Relaxed point defects in ZnMg3O4 (C2/m)

Each is one defect in a periodic cell, named by the atoms that it adds and removes. Nearby atoms may have rearranged, and its site needn't be the most stable one. Unless it was free, the lattice is the bulk crystal's, which may come from another functional.

Li in place of one Mg atom (LiMg35O48Zn12, charge +1), relaxed in r2SCAN:
96
Lattice="-8.4387 0 -0.003 0 -8.4397 0 -4.2169 0 12.6696" pbc="T T T"
O -4.193 -6.328 0.016
O -4.193 -2.113 0.017
O -6.312 0 0.026
Mg -4.207 0 0.007
O -2.106 -0.001 0
Mg -2.079 -4.22 1.952
Mg -8.429 -6.355 2.092
Mg -4.179 -6.326 2.129
O -8.458 -4.221 2.054
Zn -6.274 -4.221 2.054
O -4.129 -4.221 2.131
Mg -8.428 -2.086 2.092
O -6.3 -2.108 2.149
Mg -4.179 -2.115 2.128
O -8.403 -0.001 2.061
Mg -6.301 -0.001 2.115
O -4.208 -0.001 2.124
Zn -2.091 -0.001 2.136
O -6.299 -6.334 2.151
O -2.084 -6.239 2.221
O -2.084 -2.202 2.22
Mg -8.257 -4.221 4.012
Mg -6.312 -6.355 4.233
O -8.395 -6.332 4.186
O -4.169 -6.292 4.238
O -8.395 -2.109 4.187
Mg -6.312 -2.087 4.233
O -4.17 -2.148 4.238
Zn -8.414 -0.001 4.211
O -6.263 -0.001 4.221
Mg -4.192 -0.001 4.23
O -2.123 0 4.242
Mg -2.058 -6.364 4.313
O -6.329 -4.22 4.264
Zn -4.291 -4.221 4.27
Mg -2.058 -2.076 4.311
O -1.643 -4.222 4.759
O -8.954 -4.219 5.879
Mg -8.512 -6.369 6.3
O -6.382 -6.279 6.313
Mg -4.178 -6.322 6.347
Mg -6.202 -4.221 6.332
O -6.381 -2.161 6.312
Mg -8.512 -2.073 6.299
Mg -4.179 -2.117 6.348
O -8.427 -0.002 6.347
Mg -6.342 0 6.33
O -4.265 0 6.308
O -2.129 -6.441 6.364
O -4.234 -4.22 6.359
O -2.129 -2.004 6.363
Mg -2.132 -0.002 6.366
Li -2.309 -4.213 6.564
Mg -10.563 -6.317 8.418
O -8.455 -6.304 8.407
Mg -6.354 -6.325 8.41
O -4.245 -6.299 8.441
O -6.389 -4.221 8.36
Mg -10.563 -2.123 8.419
O -8.456 -2.139 8.406
Mg -6.354 -2.116 8.409
O -4.244 -2.143 8.442
O -10.529 -0.001 8.446
Mg -8.452 -0.001 8.442
O -6.375 0 8.417
Zn -4.233 -0.001 8.435
O -10.565 -4.219 8.506
Mg -4.207 -4.221 8.46
Zn -8.506 -4.221 8.571
O -10.544 -6.312 10.529
O -6.339 -6.35 10.497
Mg -4.221 -6.34 10.541
Zn -6.323 -4.221 10.535
O -10.543 -2.129 10.53
O -6.339 -2.092 10.496
Mg -4.22 -2.101 10.542
Zn -10.551 0 10.537
Mg -6.332 -0.001 10.522
Mg -8.441 -6.338 10.562
Mg -10.562 -4.22 10.56
O -8.463 -4.22 10.615
O -4.211 -4.221 10.559
Mg -8.441 -2.103 10.562
O -8.408 -0.001 10.558
O -4.256 0 10.586
Zn -6.317 -6.343 12.635
Mg -12.639 -4.221 12.635
O -6.319 -4.22 12.643
Zn -6.317 -2.098 12.635
Zn -10.537 -6.342 12.657
O -4.223 -6.33 12.664
O -10.531 -4.221 12.65
Mg -8.426 -4.22 12.655
Zn -10.537 -2.099 12.657
O -4.223 -2.112 12.664
Mg -12.646 -0.001 12.655

Li in place of one Mg atom (LiMg71O96Zn24, charge -1), relaxed in r2SCAN:
192
Lattice="-8.4387 8.4397 -0.003 -8.4387 -8.4397 -0.003 -4.2169 0 12.6696" pbc="T T T"
Zn -10.546 -6.327 0.001
O -8.438 -6.328 -0.004
Mg -12.659 -4.216 -0.001
O -10.546 -4.22 0.019
Mg -8.439 -4.22 0
Zn -14.76 -2.105 0.007
Zn -10.555 -2.101 0.01
Zn -6.333 -2.112 0.003
O -4.22 -2.106 -0.002
Mg -16.873 0 -0.002
O -14.773 0 0.012
Mg -8.446 0 0.004
O -6.325 0 0.019
Mg -4.22 0 -0.002
Zn -14.76 2.105 0.007
Zn -10.555 2.101 0.01
Zn -6.333 2.112 0.004
O -4.22 2.106 -0.002
Mg -12.659 4.215 -0.001
O -10.546 4.22 0.019
Mg -8.439 4.22 0.001
Zn -10.546 6.327 0.001
O -12.681 0 2.037
Mg -8.435 -6.334 2.118
O -12.634 -4.227 2.066
Mg -10.553 -4.217 2.128
O -8.463 -4.22 2.098
Zn -6.326 -4.226 2.128
O -14.771 -2.088 2.148
Mg -12.658 -2.082 2.143
O -10.546 -2.14 2.15
Mg -8.444 -2.102 2.117
Mg -4.221 -2.115 2.114
O -16.859 0 2.064
O -8.414 0 2.071
Mg -6.337 0 2.123
O -4.246 0 2.102
Zn -2.106 0 2.119
O -14.77 2.088 2.148
Mg -12.657 2.082 2.142
O -10.545 2.14 2.149
Mg -8.444 2.102 2.117
Mg -4.22 2.115 2.114
O -12.634 4.226 2.066
Mg -10.553 4.217 2.128
O -8.463 4.22 2.098
Zn -6.325 4.226 2.128
Mg -8.435 6.334 2.118
O -10.551 -6.309 2.151
O -6.327 -2.084 2.153
Mg -14.739 0 2.154
Zn -10.601 0 2.16
O -6.326 2.084 2.154
O -10.551 6.309 2.151
Mg -10.543 -6.327 4.233
O -8.443 -6.298 4.223
Zn -12.654 -4.208 4.229
O -10.515 -4.225 4.231
Mg -8.438 -4.22 4.212
Mg -14.738 -2.083 4.234
O -12.657 -2.143 4.224
Mg -10.576 -2.082 4.235
O -8.434 -2.142 4.223
Mg -6.332 -2.115 4.235
O -4.219 -2.086 4.224
Zn -16.862 0 4.227
O -14.8 0.001 4.232
Li -12.65 0.005 4.226
Zn -8.446 0 4.228
O -6.304 0 4.232
Mg -4.218 0 4.213
Mg -14.738 2.084 4.234
O -12.657 2.141 4.224
Mg -10.575 2.082 4.235
O -8.434 2.142 4.223
Mg -6.332 2.115 4.235
O -4.219 2.086 4.224
Zn -12.654 4.207 4.229
O -10.515 4.225 4.231
Mg -8.437 4.22 4.212
Mg -10.544 6.327 4.233
O -8.443 6.298 4.223
O -6.36 -4.215 4.258
O -10.516 0 4.253
O -2.132 0 4.258
O -6.36 4.215 4.258
Mg -12.658 -6.326 6.332
O -10.552 -6.332 6.333
Mg -14.764 -4.217 6.328
Mg -10.551 -4.217 6.329
O -8.44 -4.22 6.311
Mg -16.874 -2.106 6.327
O -14.77 -2.112 6.336
Mg -12.657 -2.083 6.304
O -10.544 -2.114 6.339
Mg -8.441 -2.107 6.329
O -6.325 -2.106 6.336
Mg -18.983 0 6.33
Mg -14.741 -0.001 6.306
Mg -10.575 0 6.31
Mg -6.332 -0.001 6.334
O -4.22 0 6.308
Mg -16.875 2.106 6.327
O -14.771 2.111 6.336
Mg -12.658 2.084 6.305
O -10.545 2.114 6.339
Mg -8.442 2.107 6.329
O -6.326 2.105 6.336
Mg -14.764 4.216 6.329
Mg -10.551 4.217 6.329
O -8.44 4.22 6.311
Mg -12.657 6.326 6.332
O -10.551 6.332 6.333
O -12.656 -4.227 6.37
O -16.883 0 6.365
O -12.658 0 6.363
O -8.43 0 6.369
O -12.656 4.227 6.369
O -12.658 -6.308 8.445
Mg -10.547 -6.33 8.43
O -14.746 -4.221 8.413
Mg -12.659 -4.216 8.45
O -10.573 -4.221 8.438
Zn -8.444 -4.22 8.433
O -16.878 -2.087 8.444
Mg -14.763 -2.107 8.428
O -12.658 -2.143 8.45
Mg -10.554 -2.104 8.431
O -8.437 -2.086 8.446
Mg -6.331 -2.114 8.433
O -18.967 0 8.41
Mg -16.876 0 8.443
O -14.803 0 8.441
Zn -12.664 0 8.428
O -10.515 0 8.418
Mg -8.442 0 8.45
O -6.352 0 8.439
Zn -4.224 0 8.44
O -16.878 2.087 8.444
Mg -14.763 2.107 8.428
O -12.658 2.144 8.45
Mg -10.554 2.105 8.431
O -8.437 2.086 8.447
Mg -6.331 2.113 8.433
O -14.746 4.221 8.413
Mg -12.659 4.217 8.45
O -10.573 4.221 8.438
Zn -8.444 4.22 8.433
O -12.658 6.308 8.445
Mg -10.547 6.33 8.43
O -10.547 -6.306 10.512
Zn -14.763 -4.216 10.549
Mg -10.545 -4.22 10.544
O -14.766 -2.087 10.514
O -10.546 -2.134 10.518
O -6.327 -2.086 10.516
Zn -18.981 0 10.55
Mg -14.765 0 10.541
Zn -10.546 0 10.546
Mg -6.326 0 10.545
O -14.766 2.087 10.514
O -10.546 2.134 10.518
O -6.327 2.086 10.516
Zn -14.763 4.216 10.549
Mg -10.545 4.22 10.544
O -10.547 6.306 10.512
Mg -12.654 -6.331 10.554
O -12.63 -4.222 10.564
O -8.461 -4.218 10.587
Mg -16.874 -2.113 10.552
Mg -12.657 -2.108 10.551
Mg -8.438 -2.113 10.554
O -16.852 0 10.553
O -12.679 0 10.587
O -8.409 0 10.565
O -4.243 0 10.59
Mg -16.874 2.113 10.552
Mg -12.657 2.108 10.551
Mg -8.438 2.113 10.554
O -12.63 4.222 10.564
O -8.461 4.218 10.587
Mg -12.654 6.331 10.554
O -10.549 -4.22 12.644
O -14.761 0 12.633
O -6.33 0 12.644
O -10.549 4.219 12.644
O -16.875 -2.116 12.658
O -12.656 -2.113 12.664
Mg -16.874 0 12.659
O -16.875 2.116 12.658
O -12.656 2.113 12.664
O -12.655 6.328 12.665
